Relaxed structures: HfCo6Si6

Films of HfCo6Si6 with (10-11) faces were cut to different thicknesses. Each has the bulk's composition, and bare surfaces. Indices refer to the conventional cell of the ordered crystal (P6/mmm). The in-plane lattice was held at the bulk's, and all atoms relaxed.

HfCo6Si6 (P6/mmm), relaxed in r2SCAN:
{"group": "P6/mmm", "cell": {"a": 4.849, "c": 7.47}, "sites": [["Co", "6i", 0, 0.5, 0.2506], ["Hf", "1a", 0, 0, 0], ["Si", "2c", "1/3", "2/3", 0], ["Si", "2d", "1/3", "2/3", 0.5], ["Si", "2e", 0, 0, 0.3441]]}

HfCo6Si6 (P6/mmm), relaxed in PBEsol:
{"group": "P6/mmm", "cell": {"a": 4.837, "c": 7.472}, "sites": [["Co", "6i", 0, 0.5, 0.2504], ["Hf", "1a", 0, 0, 0], ["Si", "2c", "1/3", "2/3", 0], ["Si", "2d", "1/3", "2/3", 0.5], ["Si", "2e", 0, 0, 0.3436]]}

HfCo6Si6 (P6/mmm), relaxed in r2SCAN+rVV10:
{"group": "P6/mmm", "cell": {"a": 4.836, "c": 7.462}, "sites": [["Co", "6i", 0, 0.5, 0.2504], ["Hf", "1a", 0, 0, 0], ["Si", "2c", "1/3", "2/3", 0], ["Si", "2d", "1/3", "2/3", 0.5], ["Si", "2e", 0, 0, 0.3441]]}

The (10-11) surface of HfCo6Si6 (P6/mmm), 3.7 Å film, relaxed in r2SCAN:
13
Lattice="4.8485 0 0 -2.4243 8.5694 0 0 0 15.511" pbc="T T F"
Si 2.424 3.5 5.565
Co 0 2.741 6.142
Si 0 0.802 7.059
Co -1.205 4.576 7.127
Co 1.205 4.576 7.127
Si 0 6.43 7.554
Hf 2.424 2.049 7.756
Si 2.424 6.238 7.957
Co -1.219 8.091 8.384
Co 1.219 8.091 8.384
Si 0 3.296 8.452
Co 0 1.357 9.369
Si 2.424 0.598 9.946

The (10-11) surface of HfCo6Si6 (P6/mmm), 3.7 Å film, relaxed in PBEsol:
13
Lattice="4.8365 0 0 -2.4183 8.5661 0 0 0 15.511" pbc="T T F"
Si 2.418 3.483 5.571
Co 0 2.746 6.15
Si 0 0.799 7.045
Co -1.205 4.571 7.135
Co 1.205 4.571 7.135
Si 0 6.427 7.544
Hf 2.418 2.048 7.756
Si 2.418 6.236 7.967
Co -1.213 8.091 8.376
Co 1.213 8.091 8.376
Si 0 3.298 8.466
Co 0 1.35 9.361
Si 2.418 0.613 9.94

The (10-11) surface of HfCo6Si6 (P6/mmm), 3.7 Å film, relaxed in r2SCAN+rVV10:
13
Lattice="4.8361 0 0 -2.418 8.5573 0 0 0 15.511" pbc="T T F"
Si 2.418 3.49 5.562
Co 0 2.738 6.145
Si 0 0.795 7.051
Co -1.203 4.567 7.127
Co 1.203 4.567 7.127
Si 0 6.421 7.547
Hf 2.418 2.046 7.756
Si 2.418 6.228 7.964
Co -1.215 8.082 8.384
Co 1.215 8.082 8.384
Si 0 3.297 8.46
Co 0 1.354 9.367
Si 2.418 0.602 9.949

The (10-11) surface of HfCo6Si6 (P6/mmm), 7.3 Å film, relaxed in r2SCAN:
26
Lattice="4.8485 0 0 -2.4243 8.5694 0 0 0 19.1648" pbc="T T F"
Si 0 1.24 6.533
Si 2.424 4.444 6.668
Co 0 3.524 6.843
Si 0 5.9 7.001
Co -1.121 8.012 6.997
Co 1.121 8.012 6.997
Hf 2.424 2.008 7.648
Si 2.424 6.587 8.141
Co -1.19 4.666 8.706
Co 1.19 4.666 8.706
Co 0 0.309 8.793
Si 0 2.695 8.949
Si 0 8.388 9.062
Si 0 6.328 10.102
Si 2.424 3.452 10.216
Co 2.424 5.837 10.372
Co 1.235 1.481 10.458
Co 3.614 1.481 10.458
Si 2.424 8.13 11.024
Hf 0 4.139 11.517
Si 2.424 0.246 12.164
Co -1.121 6.704 12.168
Co 1.121 6.704 12.168
Co 2.424 2.623 12.322
Si 0 1.703 12.497
Si 2.424 4.907 12.632

The (10-11) surface of HfCo6Si6 (P6/mmm), 7.3 Å film, relaxed in PBEsol:
26
Lattice="4.8365 0 0 -2.4183 8.5661 0 0 0 19.1648" pbc="T T F"
Si 0 1.259 6.527
Si 2.418 4.44 6.67
Co 0 3.539 6.846
Si 0 5.919 7.017
Co -1.125 8.012 6.998
Co 1.125 8.012 6.998
Hf 2.418 2.004 7.652
Si 2.418 6.602 8.18
Co -1.188 4.669 8.71
Co 1.188 4.669 8.71
Co 0 0.328 8.78
Si 0 2.702 8.948
Si 0 8.386 9.059
Si 0 6.325 10.105
Si 2.418 3.443 10.217
Co 2.418 5.817 10.384
Co 1.23 1.475 10.455
Co 3.606 1.475 10.455
Si 2.418 8.109 10.984
Hf 0 4.14 11.513
Si 2.418 0.226 12.148
Co -1.125 6.699 12.167
Co 1.125 6.699 12.167
Co 2.418 2.606 12.319
Si 0 1.705 12.494
Si 2.418 4.886 12.637

The (10-11) surface of HfCo6Si6 (P6/mmm), 7.3 Å film, relaxed in r2SCAN+rVV10:
26
Lattice="4.8361 0 0 -2.418 8.5573 0 0 0 19.1648" pbc="T T F"
Si 0 1.242 6.53
Si 2.418 4.442 6.667
Co 0 3.522 6.845
Si 0 5.894 7.002
Co -1.119 8.004 6.999
Co 1.119 8.004 6.999
Hf 2.418 2.008 7.654
Si 2.418 6.58 8.148
Co -1.187 4.659 8.708
Co 1.187 4.659 8.708
Co 0 0.313 8.792
Si 0 2.692 8.95
Si 0 8.378 9.066
Si 0 6.318 10.099
Si 2.418 3.446 10.215
Co 2.418 5.825 10.373
Co 1.231 1.48 10.457
Co 3.605 1.48 10.457
Si 2.418 8.115 11.017
Hf 0 4.131 11.511
Si 2.418 0.244 12.162
Co -1.119 6.692 12.166
Co 1.119 6.692 12.166
Co 2.418 2.616 12.319
Si 0 1.697 12.498
Si 2.418 4.896 12.635

The (10-11) surface of HfCo6Si6 (P6/mmm), 11.0 Å film, relaxed in r2SCAN:
39
Lattice="4.8485 0 0 -2.4243 8.5694 0 0 0 22.8185" pbc="T T F"
Si 0 1.233 6.48
Si 2.424 4.458 6.663
Co 0 3.521 6.843
Si 0 5.895 7.028
Co -1.119 8.006 7.002
Co 1.119 8.006 7.002
Hf 2.424 2.012 7.626
Si 2.424 6.589 8.176
Co 0 0.373 8.729
Co -1.195 4.656 8.71
Co 1.195 4.656 8.71
Si 0 2.685 8.937
Si 0 8.409 9.062
Si 2.424 3.409 10.217
Si 0 6.358 10.16
Co 2.424 5.784 10.44
Co 1.215 1.456 10.49
Co 3.633 1.456 10.49
Si 2.424 8.055 10.834
Hf 0 4.098 11.409
Si 2.424 0.141 11.985
Co -1.215 6.739 12.328
Co 1.215 6.739 12.328
Co 2.424 2.412 12.378
Si 2.424 4.787 12.601
Si 0 1.838 12.659
Si 2.424 8.357 13.757
Si 0 5.511 13.881
Co 1.195 3.54 14.108
Co 3.653 3.54 14.108
Co 0 7.823 14.089
Si 2.424 1.607 14.642
Hf 2.424 6.184 15.193
Co 1.119 0.19 15.817
Co 3.73 0.19 15.817
Si 0 2.3 15.79
Co 0 4.675 15.976
Si 2.424 3.738 16.156
Si 0 6.963 16.339

The (10-11) surface of HfCo6Si6 (P6/mmm), 11.0 Å film, relaxed in PBEsol:
39
Lattice="4.8365 0 0 -2.4183 8.5661 0 0 0 22.8185" pbc="T T F"
Si 0 1.254 6.485
Si 2.418 4.458 6.67
Co 0 3.538 6.848
Si 0 5.918 7.041
Co -1.123 8.009 7.008
Co 1.123 8.009 7.008
Hf 2.418 2.013 7.637
Si 2.418 6.61 8.22
Co 0 0.391 8.726
Co -1.192 4.668 8.713
Co 1.192 4.668 8.713
Si 0 2.699 8.942
Si 0 8.409 9.061
Si 2.418 3.409 10.212
Si 0 6.35 10.16
Co 1.212 1.456 10.489
Co 3.625 1.456 10.489
Co 2.418 5.775 10.452
Si 2.418 8.047 10.825
Hf 0 4.096 11.409
Si 2.418 0.146 11.993
Co -1.212 6.736 12.329
Co 1.212 6.736 12.329
Co 2.418 2.418 12.367
Si 2.418 4.784 12.607
Si 0 1.842 12.659
Si 2.418 8.35 13.757
Si 0 5.494 13.876
Co 1.192 3.524 14.105
Co 3.644 3.524 14.105
Co 0 7.802 14.092
Si 2.418 1.583 14.598
Hf 2.418 6.18 15.181
Co 1.123 0.184 15.811
Co 3.714 0.184 15.811
Si 0 2.274 15.778
Co 0 4.655 15.97
Si 2.418 3.735 16.149
Si 0 6.938 16.333

The (10-11) surface of HfCo6Si6 (P6/mmm), 11.0 Å film, relaxed in r2SCAN+rVV10:
39
Lattice="4.8361 0 0 -2.418 8.5573 0 0 0 22.8185" pbc="T T F"
Si 0 1.237 6.481
Si 2.418 4.46 6.667
Co 0 3.52 6.849
Si 0 5.892 7.032
Co -1.117 7.998 7.007
Co 1.117 7.998 7.007
Hf 2.418 2.014 7.636
Si 2.418 6.587 8.191
Co 0 0.38 8.731
Co -1.192 4.654 8.715
Co 1.192 4.654 8.715
Si 0 2.687 8.944
Si 0 8.4 9.068
Si 2.418 3.406 10.218
Si 0 6.349 10.161
Co 2.418 5.773 10.444
Co 1.212 1.456 10.492
Co 3.624 1.456 10.492
Si 2.418 8.043 10.833
Hf 0 4.092 11.409
Si 2.418 0.141 11.986
Co -1.212 6.728 12.326
Co 1.212 6.728 12.326
Co 2.418 2.411 12.374
Si 2.418 4.779 12.6
Si 0 1.835 12.657
Si 2.418 8.342 13.751
Si 0 5.497 13.875
Co 1.192 3.531 14.104
Co 3.644 3.531 14.104
Co 0 7.805 14.087
Si 2.418 1.597 14.627
Hf 2.418 6.17 15.182
Co 1.117 0.186 15.812
Co 3.719 0.186 15.812
Si 0 2.293 15.786
Co 0 4.664 15.969
Si 2.418 3.724 16.152
Si 0 6.947 16.338
